Relaxed surfaces of Sr2CuNaTa2Ti2O12 (P42/n)

Miller indices refer to the conventional cell with roughly a = 7.8 Å, c = 7.8 Å. A slab's termination, or an adsorbate's site, needn't be the most stable one. Unless it was free, the lattice is the bulk crystal's, which may come from another functional.

A (101) slab (4 Cu, 4 Na, 48 O, 8 Sr, 8 Ta and 8 Ti atoms), relaxed in r2SCAN with the first 32 atoms held:
80
Lattice="7.7274 0 0 0 10.9861 0 0 0 25.9667" pbc="T T F"
O 5.786 5.383 11.301
Ta 0 0.058 11.645
Ti 3.864 0.058 11.645
Cu 1.932 2.804 11.645
Ta 0 5.551 11.645
Ti 3.864 5.551 11.645
Sr 1.932 8.215 11.564
Cu 5.796 8.297 11.645
O 1.945 10.693 11.628
O 5.783 0.409 11.662
Sr 5.796 2.886 11.726
O 1.942 5.719 11.989
O 0.346 1.693 12.772
O 3.514 1.687 12.77
O 4.21 7.182 12.768
O 7.378 7.184 12.774
O 4.099 4.387 13.193
O 7.493 4.369 13.211
O 3.99 9.949 13.265
O 7.601 9.935 13.279
O 1.919 8.305 14.04
O 5.805 2.487 14.227
Sr 1.932 0.005 14.31
Na 5.796 0.087 14.391
Ti 0 2.833 14.391
Ta 3.864 2.833 14.391
Na 1.932 5.58 14.391
Ti 0 8.326 14.391
Ta 3.864 8.326 14.391
Sr 5.796 5.662 14.472
O 1.922 3.179 14.555
O 5.809 8.347 14.742
O 7.688 9.747 7.919
O 3.926 9.817 7.895
O 3.932 4.322 7.958
O 7.64 4.253 7.972
O 1.935 2.5 8.539
Sr 1.895 5.555 8.509
Na 1.912 0.015 8.605
O 5.787 7.833 8.607
Sr 5.823 0.068 8.848
Na 5.811 5.487 8.795
O 1.971 8.111 8.811
Ti 0.08 2.903 9.029
Ta 3.954 8.365 8.989
Ti 7.644 8.397 8.966
O 5.76 2.542 9.064
Ta 3.767 2.871 9.059
O 0.1 1.003 9.963
O 3.764 0.985 9.984
O 3.673 6.537 10.039
O 0.199 6.56 10.013
O 0.357 3.791 10.633
O 4.208 9.282 10.609
O 7.378 9.291 10.593
O 3.501 3.783 10.664
O 0.073 1.159 15.505
O 3.74 1.174 15.542
O 0.211 6.62 15.457
O 3.682 6.625 15.482
O 4.043 3.925 15.996
O 7.55 3.901 15.993
O 0.182 9.385 15.975
O 3.701 9.403 15.993
Ti 3.862 0.144 17.045
Ta 7.722 0.112 17.022
Ta 0.057 5.626 16.998
Ti 3.795 5.652 17.011
O 5.81 5.716 17.053
O 1.928 0.049 17.282
Sr 1.995 2.661 17.3
O 5.817 10.58 17.259
O 1.92 5.032 17.351
Sr 5.727 8.195 17.423
O 4.003 1.471 18.261
O 7.624 1.535 18.289
O 0.102 7.033 18.291
O 3.739 6.966 18.259
Cu 5.796 1.847 18.366
Cu 1.937 7.335 18.356

A (001) slab (4 Cu, 4 Na, 48 O, 8 Sr, 8 Ta and 8 Ti atoms), relaxed in r2SCAN with the first 32 atoms held:
80
Lattice="7.7274 0 0 0 7.7274 0 0 0 31.0181" pbc="T T F"
O 0.126 1.942 11.966
O 3.737 1.922 11.966
Sr 5.796 1.932 13.442
Na 1.932 1.932 13.557
O 4.21 4.213 13.56
O 7.378 4.21 13.554
Cu 5.796 5.796 13.557
O 4.213 7.381 13.554
O 7.381 7.378 13.56
Sr 1.932 5.796 13.672
O 1.922 0.126 15.148
O 1.942 3.737 15.148
O 4.099 1.945 15.248
O 7.493 1.919 15.248
Ti 0 0 15.509
Ta 3.864 0 15.509
Ta 0 3.864 15.509
Ti 3.864 3.864 15.509
O 0.235 5.809 15.771
O 3.629 5.783 15.771
O 5.786 3.99 15.87
O 5.805 7.601 15.87
Sr 5.796 1.932 17.346
O 0.346 0.349 17.459
O 3.514 0.346 17.464
Cu 1.932 1.932 17.461
O 0.349 3.518 17.464
O 3.518 3.514 17.459
Na 5.796 5.796 17.461
Sr 1.932 5.796 17.577
O 3.99 5.805 19.052
O 7.601 5.786 19.052
O 4.33 1.971 7.333
O 3.593 6.028 7.49
O 1.75 0.719 7.65
Ta 3.487 0.294 7.763
Ti 4.178 4.08 7.824
O 5.806 4.289 8.073
Cu 1.184 2.084 8.805
Sr 6.014 1.992 9.439
O 3.85 0.249 9.539
O 3.591 3.805 9.5
O 0.026 0.171 9.685
O 0.424 3.483 9.733
Sr 1.81 5.748 9.686
Na 5.856 5.862 9.855
O 5.794 3.61 11.273
O 7.645 5.748 11.29
O 3.974 5.82 11.251
O 5.755 0.28 11.413
Ti 0.038 3.847 11.513
Ta 0.044 0.039 11.563
Ta 3.878 3.853 11.655
Ti 3.938 7.689 11.691
O 1.97 4.095 11.845
O 1.973 7.505 11.76
O 5.834 0.231 19.173
O 5.837 3.641 19.258
Ti 0.074 3.825 19.327
Ta 0.014 7.716 19.363
Ta 3.908 3.903 19.456
Ti 3.902 7.711 19.505
O 1.891 4.144 19.606
O 3.781 1.884 19.728
O 1.93 7.474 19.745
O 0.11 1.956 19.767
Na 1.992 1.999 21.163
Sr 5.674 1.885 21.332
O 3.89 4.035 21.333
O 4.288 7.347 21.285
O 7.714 4.113 21.479
O 7.455 7.668 21.518
Sr 2.15 5.856 21.579
Cu 5.048 5.948 22.213
O 1.943 0.425 22.945
Ti 0.314 0.216 23.195
Ta 7.351 4.158 23.255
O 5.614 4.583 23.368
O 7.457 2.164 23.528
O 0.466 5.835 23.685

A (100) slab (4 Cu, 4 Na, 48 O, 8 Sr, 8 Ta and 8 Ti atoms), relaxed in r2SCAN with the first 30 atoms held:
80
Lattice="7.7274 0 0 0 7.8091 0 0 0 29.2854" pbc="T T F"
O 1.919 3.643 11.678
O 5.786 7.448 11.787
Ta 0 0 11.913
Ti 3.864 0 11.913
Ti 0 3.905 11.913
Ta 3.864 3.905 11.913
O 1.942 0.361 12.04
O 5.809 4.166 12.148
O 0.349 5.854 12.259
O 3.518 5.86 12.263
O 4.099 0.262 13.832
Na 1.932 1.952 13.845
Sr 5.796 2.068 13.845
O 0.126 3.543 13.835
Cu 1.932 5.857 13.845
Sr 5.796 5.972 13.845
O 7.493 0.262 13.858
O 3.737 3.543 13.855
O 0.346 5.86 15.427
O 3.514 5.854 15.431
O 5.783 4.166 15.542
O 1.922 0.361 15.65
Ti 0 0 15.777
Ta 3.864 0 15.777
Ta 0 3.905 15.777
Ti 3.864 3.905 15.777
O 5.805 7.448 15.903
O 1.945 3.643 16.012
O 7.381 1.949 16.126
O 4.213 1.955 16.123
O 5.662 4.028 7.552
O 3.56 5.877 7.714
O 1.768 0.208 7.773
O 7.713 5.888 7.795
O 5.689 7.728 7.787
Ta 3.811 7.754 8.022
O 3.799 2 8.052
O 1.724 3.796 8.099
Ti 3.896 3.9 8.069
Ti 7.656 7.692 8.104
Ta 7.517 3.898 8.189
O 7.346 1.99 8.505
Sr 1.903 1.868 9.855
O 3.965 4.23 9.866
Sr 1.9 5.732 9.888
O 0.148 7.508 9.918
O 3.647 7.571 9.864
O 7.454 4.349 9.975
Na 5.721 5.959 9.953
Cu 5.867 1.92 10.067
O 4.244 1.961 11.438
O 7.43 1.957 11.526
O 3.978 4.235 17.622
O 7.61 4.258 17.643
O 0.254 7.572 17.646
Sr 1.941 1.841 17.711
Cu 5.797 1.995 17.696
Sr 1.93 5.734 17.652
Na 5.797 5.808 17.738
O 3.603 7.562 17.661
O 4.288 1.964 19.231
O 7.307 1.972 19.25
O 1.932 3.643 19.411
O 5.789 7.434 19.413
Ti 3.921 0.085 19.735
Ta 7.675 0.09 19.675
Ta 3.88 3.884 19.706
O 1.932 0.418 19.802
Ti 0.003 3.913 19.78
O 5.809 4.225 19.786
O 0.226 5.868 19.949
O 3.658 5.868 19.945
Cu 1.946 6.107 20.712
O 4.203 0.223 21.492
O 7.38 0.224 21.539
O 3.848 3.536 21.547
O 0.014 3.571 21.519
Sr 5.788 6.025 21.494
Na 1.924 2.104 21.559
Sr 5.807 2.076 21.582

A (112) slab (8 Cu, 8 Na, 96 O, 16 Sr, 16 Ta and 16 Ti atoms), relaxed in r2SCAN with the first 58 atoms held:
160
Lattice="10.9283 0 0 0 13.4316 0 0 0 28.1154" pbc="T T F"
Sr 2.732 5.608 11.823
Sr 8.196 12.324 11.823
Ti 2.732 2.317 11.917
Ti 8.196 2.317 11.917
Ta 2.732 9.033 11.917
Ta 8.196 9.033 11.917
Sr 8.196 5.742 12.011
Sr 2.732 12.458 12.011
O 5.466 5.277 12.205
O 5.466 11.989 12.201
O 4.181 1.074 12.361
O 6.734 7.779 12.369
O 7.005 0.926 12.59
O 3.941 7.627 12.6
O 9.645 1.494 12.949
O 1.541 1.23 13.015
O 9.405 7.931 13.026
O 1.27 8.199 12.957
Ta 0 0.094 13.505
Ta 5.464 0.094 13.505
O 7.704 3.449 13.504
Na 0 3.452 13.505
O 3.224 3.453 13.502
Cu 5.464 3.452 13.505
Ti 0 6.81 13.505
Ti 5.464 6.81 13.505
Na 0 10.168 13.505
O 3.224 10.172 13.506
Cu 5.464 10.168 13.505
O 7.704 10.168 13.509
O 1.523 5.689 13.985
O 9.387 12.39 13.996
O 9.659 5.422 14.054
O 1.284 12.126 14.062
O 6.987 5.993 14.411
O 3.923 12.694 14.421
O 4.195 5.842 14.641
O 6.748 12.546 14.65
O 5.462 1.631 14.81
O 5.462 8.344 14.806
Sr 8.196 1.162 15
Sr 2.732 7.878 15
Ta 2.732 4.587 15.094
Ta 8.196 4.587 15.094
Ti 2.732 11.303 15.094
Ti 8.196 11.303 15.094
Sr 2.732 1.296 15.188
Sr 8.196 8.012 15.188
O 0.002 0.831 15.382
O 0.002 7.543 15.377
O 1.27 3.333 15.546
O 9.645 10.06 15.538
O 9.405 3.181 15.777
O 1.541 9.912 15.766
O 6.734 3.753 16.134
O 4.181 10.48 16.126
O 3.941 3.485 16.203
O 7.005 10.216 16.192
O 8.808 0.833 7.423
O 2.776 0.9 7.443
O 2.613 7.601 7.608
O 8.245 7.557 7.62
Sr 7.831 3.085 8.287
Sr 2.959 3.115 8.442
Sr 8.319 9.87 8.422
O 5.377 3.83 8.498
O 5.262 9.687 8.515
Sr 2.551 9.812 8.634
Ta 7.986 0.043 8.806
O 6.512 1.138 8.765
O 6.808 11.881 8.806
O 1.171 12.007 8.859
Ta 2.533 13.282 8.88
O 9.57 5.081 8.995
Ti 2.558 6.628 8.994
Ti 8.467 6.602 9.002
O 1.51 5.075 9.181
O 10.811 9.559 9.216
O 0.075 2.58 9.306
O 3.949 12.144 9.337
O 9.335 11.976 9.488
O 6.917 5.88 9.735
O 4.154 6.025 9.726
Ti 5.491 10.848 9.728
Ta 10.903 4.178 10.191
Ta 5.486 4.544 10.199
Ti 10.816 11.041 10.197
Cu 10.749 0.932 10.33
O 2.503 1.096 10.297
Na 5.502 7.886 10.272
O 8.595 1.074 10.419
O 2.105 7.825 10.359
O 8.826 7.826 10.379
Cu 10.921 7.815 10.432
Na 5.425 1.401 10.567
O 7.036 9.964 10.659
O 6.878 3.296 10.798
O 3.935 3.406 10.773
O 4.104 9.791 10.82
O 1.528 10.43 11.215
O 9.473 3.664 11.38
O 1.351 3.522 11.502
O 0.027 6.084 11.649
O 9.647 10.284 11.576
O 0.034 12.869 11.639
Ti 5.484 2.256 16.481
Na 5.455 12.421 16.533
Cu 10.824 12.553 16.531
O 8.668 5.736 16.645
Cu 10.717 5.745 16.592
Na 5.593 5.75 16.632
Ta 10.917 9.077 16.603
Ti 0.015 2.411 16.654
O 2.123 5.766 16.661
Ta 5.45 9.022 16.652
O 8.599 12.474 16.687
O 2.387 12.455 16.755
O 4.277 0.977 17.15
O 6.982 1.304 17.131
O 6.713 7.772 17.308
O 3.834 8.056 17.262
O 9.399 8.324 17.543
O 1.621 1.679 17.637
O 10.918 10.862 17.742
O 10.898 4.01 17.836
O 9.677 1.427 17.946
O 1.243 8.265 17.928
Ti 2.468 6.791 18.123
Sr 2.663 10.227 18.121
Sr 8.233 10.328 18.307
Ta 8.219 0.246 18.375
Ta 2.757 0.29 18.357
Sr 8.095 3.471 18.367
Ti 8.326 7.052 18.545
O 5.39 9.907 18.631
O 6.659 12.283 18.639
Sr 3.054 3.52 18.838
O 4.095 5.877 18.752
O 7.017 5.594 18.898
O 3.814 12.089 19.146
O 9.713 6.258 19.403
Ti 0.04 11.692 19.42
O 1.509 6.1 19.463
Ti 5.399 11.443 19.508
O 9.223 12.389 19.514
O 1.271 13.06 19.454
O 3.671 1.293 19.648
Ta 10.917 4.62 19.632
O 7.384 1.281 19.682
O 8.077 8.402 19.785
Cu 5.531 1.5 19.879
Ta 5.482 5.538 19.974
Na 10.922 8.134 19.994
Na 10.914 1.621 20.221
O 5.234 3.752 20.206
O 9.522 3.656 20.282
O 0.526 10.34 20.338
O 1.286 3.544 20.37
Cu 6.792 7.724 20.834
O 5.48 6.636 21.472
